Relaxed crystal structures

Li2MgB4 (R-3m), relaxed in r2SCAN:
{"group": "R-3m", "cell": {"a": 3.042, "c": 28.817}, "sites": [["Mg", "3a", 0, 0, 0], ["Li", "6c", 0, 0, 0.1118], ["B", "6c", 0, 0, 0.3948], ["B", "6c", 0, 0, 0.2719]]}

Li3MgPt2H12 (P-4m2), relaxed in r2SCAN:
{"group": "P-4m2", "cell": {"a": 4.686, "c": 6.644}, "sites": [["Mg", "1a", 0, 0, 0], ["Li", "1b", 0.5, 0.5, 0], ["Li", "1c", 0.5, 0.5, 0.5], ["Li", "1d", 0, 0, 0.5], ["Pt", "2g", 0, 0.5, 0.2422], ["H", "2g", 0, 0.5, 0.9914], ["H", "2g", 0, 0.5, 0.4919], ["H", "8l", 0.2515, 0.2498, 0.2471]]}

Li3MgPd2H12 (P-4m2), relaxed in r2SCAN:
{"group": "P-4m2", "cell": {"a": 4.663, "c": 6.606}, "sites": [["Mg", "1a", 0, 0, 0], ["Li", "1b", 0.5, 0.5, 0], ["Li", "1c", 0.5, 0.5, 0.5], ["Li", "1d", 0, 0, 0.5], ["Pd", "2g", 0, 0.5, 0.2428], ["H", "2g", 0, 0.5, 0.9921], ["H", "2g", 0, 0.5, 0.4924], ["H", "8l", 0.2499, 0.2488, 0.246]]}

Li2MgB4H (R-3m), relaxed in r2SCAN:
{"group": "R-3m", "cell": {"a": 3.005, "c": 28.522}, "sites": [["Mg", "3a", 0, 0, 0], ["Li", "6c", 0, 0, 0.1239], ["B", "6c", 0, 0, 0.3957], ["B", "6c", 0, 0, 0.2713], ["H", "3b", 0, 0, 0.5]]}

LiMgB2H (R3m), relaxed in PBEsol:
{"group": "R3m", "cell": {"a": 3.035, "c": 18.035}, "sites": [["Li", "3a", 0, 0, 0.095], ["Mg", "3a", 0, 0, 0.9182], ["B", "3a", 0, 0, 0.3433], ["B", "3a", 0, 0, 0.6786], ["H", "3a", 0, 0, 0.5157]]}

LiPdH3 (Pm-3m), relaxed in PBEsol:
{"group": "Pm-3m", "cell": {"a": 3.467}, "sites": [["Li", "1a", 0, 0, 0], ["Pd", "1b", 0.5, 0.5, 0.5], ["H", "3c", 0, 0.5, 0.5]]}

Li2PdCuH6 (Fm-3m), relaxed in PBEsol:
{"group": "Fm-3m", "cell": {"a": 6.809}, "sites": [["Pd", "4a", 0, 0, 0], ["Cu", "4b", 0.5, 0.5, 0.5], ["Li", "8c", 0.25, 0.25, 0.25], ["H", "24e", 0.2524, 0, 0]]}

Li3Pd2CuH9 (P-3m1), relaxed in r2SCAN:
{"group": "P-3m1", "cell": {"a": 4.864, "c": 5.936}, "sites": [["Cu", "1a", 0, 0, 0], ["Pd", "2d", "1/3", "2/3", 0.3274], ["Li", "1b", 0, 0, 0.5], ["Li", "2d", "1/3", "2/3", 0.8381], ["H", "3f", 0.5, 0, 0.5], ["H", "6i", 0.1637, 0.8363, 0.1632]]}

Li2CoZnH6 (Fm-3m), relaxed in PBEsol:
{"group": "Fm-3m", "cell": {"a": 6.661}, "sites": [["Co", "4a", 0, 0, 0], ["Zn", "4b", 0.5, 0.5, 0.5], ["Li", "8c", 0.25, 0.25, 0.25], ["H", "24e", 0.2337, 0, 0]]}

Li4NiPdCu2H12 (R-3m), relaxed in r2SCAN:
{"group": "R-3m", "cell": {"a": 4.73, "c": 23.296}, "sites": [["Ni", "3a", 0, 0, 0], ["Pd", "3b", 0, 0, 0.5], ["Cu", "6c", 0, 0, 0.2533], ["Li", "6c", 0, 0, 0.1205], ["Li", "6c", 0, 0, 0.3729], ["H", "18h", 0.8402, 0.1598, 0.0391], ["H", "18h", 0.8316, 0.1684, 0.5434]]}

Li3Pd2CuH9 (P4/mmm), relaxed in r2SCAN:
{"group": "P4/mmm", "cell": {"a": 3.442, "c": 10.309}, "sites": [["Cu", "1a", 0, 0, 0], ["Pd", "2g", 0, 0, 0.3307], ["Li", "2h", 0.5, 0.5, 0.1571], ["Li", "1d", 0.5, 0.5, 0.5], ["H", "2f", 0, 0.5, 0], ["H", "2g", 0, 0, 0.1642], ["H", "4i", 0, 0.5, 0.3297], ["H", "1b", 0, 0, 0.5]]}

Li3Pd2CuH9 (R-3m), relaxed in r2SCAN:
{"group": "R-3m", "cell": {"a": 4.751, "c": 20.764}, "sites": [["Li", "3a", 0, 0, 0], ["Li", "6c", 0, 0, 0.2342], ["Cu", "3b", 0, 0, 0.5], ["Pd", "6c", 0, 0, 0.3833], ["H", "9e", 0.5, 0, 0], ["H", "18h", 0.1774, 0.8226, 0.1092]]}
